Relaxed structures from a DFT study of one Co atom on free-standing pristine monolayer 1T-HfS2

They can include metastable forms and reference structures, such as a clean host or a free molecule. Learned potentials proposed many of the starting structures, and made any amorphous part.

A slab (CoHf16S32, net moment 3 μB), relaxed in r2SCAN+rVV10:
49
Lattice="14.5334 0 0 -7.2667 12.5863 0 0 0 17" pbc="T T F"
S 6.356 12.052 6.807
S 0.916 2.632 6.866
S 4.538 2.624 6.89
S 8.175 2.623 6.888
S 11.799 2.632 6.866
S -0.909 5.773 6.891
S 2.726 5.773 6.894
S 6.356 5.771 6.882
S 9.988 5.772 6.892
S -2.727 8.919 6.899
S 0.908 8.92 6.901
S 4.535 8.918 6.882
S 8.177 8.919 6.881
S -4.544 12.061 6.884
S -0.909 12.06 6.894
S 2.724 12.06 6.885
Hf 2.71 1.578 8.304
Hf 6.356 1.566 8.334
Hf 9.998 1.577 8.301
Hf 13.624 1.55 8.271
Hf 0.901 4.716 8.319
Hf 4.53 4.714 8.331
Hf 8.18 4.718 8.33
Hf 11.81 4.711 8.318
Hf -4.544 7.868 8.328
Hf -0.912 7.869 8.333
Hf 2.724 7.869 8.332
Hf 6.354 7.853 8.285
Hf -2.731 11.022 8.335
Hf 0.906 11.018 8.337
Hf 4.55 11.023 8.305
Hf 8.161 11.021 8.303
S -0.91 3.644 9.747
S 0.958 0.546 9.8
S 4.543 0.53 9.76
S 8.172 0.532 9.76
S 11.756 0.547 9.8
S 2.72 3.668 9.761
S 6.357 3.675 9.761
S 9.994 3.668 9.759
S -2.729 6.815 9.761
S 0.908 6.814 9.763
S 4.552 6.821 9.758
S 8.163 6.82 9.756
S 6.357 9.926 9.798
S -4.562 9.974 9.76
S -0.91 9.965 9.769
S 2.742 9.974 9.763
Co 6.357 12.084 10.193

A slab (CoHf16S32, net moment 1 μB), relaxed in r2SCAN+rVV10:
49
Lattice="14.5334 0 0 -7.2667 12.5863 0 0 0 17" pbc="T T F"
S 8.173 8.89 6.62
S -4.483 12.14 6.625
S 6.292 12.142 6.646
S 0.899 2.659 6.726
S 4.572 2.675 6.711
S 11.774 2.674 6.719
S -0.921 5.81 6.716
S 2.726 5.811 6.723
S 6.365 5.78 6.714
S 9.978 5.784 6.73
S -2.739 8.968 6.731
S 0.904 8.97 6.714
S 4.542 8.97 6.728
S -0.892 12.129 6.732
S 2.7 12.128 6.723
S 8.172 2.666 6.763
Hf -6.356 11.053 7.826
Hf -0.952 1.647 8.13
Hf 2.763 1.648 8.115
Hf 0.909 4.769 8.147
Hf -4.535 7.861 8.125
Hf 2.72 7.905 8.148
Hf 6.35 7.861 8.115
Hf -2.681 11.074 8.128
Hf 4.493 11.078 8.134
Hf 6.368 1.625 8.205
Hf 9.974 1.626 8.21
Hf -2.725 4.763 8.181
Hf 4.537 4.765 8.175
Hf 8.172 4.75 8.205
Hf -0.901 7.904 8.152
Hf 0.908 11.055 8.182
S 0.915 0.557 9.56
S 4.516 0.553 9.591
S 8.173 0.559 9.649
S 11.836 0.552 9.598
S -0.901 3.704 9.593
S 2.72 3.701 9.598
S 6.352 3.718 9.63
S 9.997 3.72 9.645
S -2.735 6.872 9.604
S 0.91 6.859 9.591
S 4.551 6.871 9.601
S 8.175 6.889 9.59
S -4.561 10.016 9.553
S -0.923 10.008 9.603
S 2.738 10.006 9.595
S 6.374 10.007 9.559
Co -6.364 11.062 10.38

A slab (CoHf16S32, net moment 3 μB), relaxed in r2SCAN+rVV10:
49
Lattice="14.5334 0 0 -7.2667 12.5863 0 0 0 17" pbc="T T F"
S 4.583 2.649 7.031
S 11.763 2.648 7.031
S 0.906 2.707 7.04
S 8.173 8.866 7.031
S -4.471 12.021 7.04
S 6.283 12.021 7.04
S 8.173 2.634 7.063
S -0.914 5.793 7.085
S 2.726 5.793 7.085
S 6.366 5.764 7.064
S 9.98 5.764 7.063
S -2.708 8.901 7.085
S 0.906 8.916 7.104
S 4.522 8.902 7.085
S -0.888 12.054 7.085
S 2.701 12.054 7.085
Co 0.906 0.525 7.211
Hf 6.385 1.568 8.499
Hf 9.961 1.567 8.499
Hf 2.86 1.653 8.526
Hf 13.486 1.653 8.527
Hf -2.736 4.748 8.5
Hf 0.906 4.702 8.496
Hf 4.547 4.749 8.499
Hf 8.173 4.722 8.537
Hf -4.523 7.846 8.499
Hf 6.335 7.845 8.499
Hf -0.902 7.872 8.549
Hf 2.714 7.874 8.549
Hf 8.173 10.855 8.528
Hf -2.744 11.025 8.496
Hf 0.906 11.003 8.549
Hf 4.557 11.024 8.496
S 0.907 0.525 9.717
S 6.355 3.671 9.941
S 9.991 3.671 9.941
S 8.173 6.82 9.941
S 4.578 0.533 9.962
S 8.173 0.541 9.96
S 11.769 0.533 9.962
S -0.935 3.701 9.962
S 2.748 3.701 9.961
S -2.74 6.811 9.96
S 0.907 6.804 9.969
S 4.553 6.811 9.96
S -4.531 9.928 9.962
S 6.344 9.929 9.962
S -0.923 9.973 9.969
S 2.735 9.972 9.969
